Relaxed surfaces of WTa2Co2Au2 (I4/mmm)

Miller indices refer to the conventional cell with roughly a = 3.0 Å, c = 25.0 Å. A slab's termination, or an adsorbate's site, needn't be the most stable one. Unless it was free, the lattice is the bulk crystal's, which may come from another functional.

A (001) slab (4 Au, 4 Co, 4 Ta and 2 W atoms), relaxed in r2SCAN:
14
Lattice="4.0013 0 0 0 4.0001 0 0 0 26.0565" pbc="T T F"
Au 0 0 7.494
Au 2.001 2 7.494
Ta 2.001 0 9.558
Ta 0 2 9.558
Co 0 0 11.329
Co 2.001 2 11.329
W 2.001 0 13.028
W 0 2 13.028
Co 0 0 14.728
Co 2.001 2 14.728
Ta 2.001 0 16.498
Ta 0 2 16.498
Au 0 0 18.562
Au 2.001 2 18.562
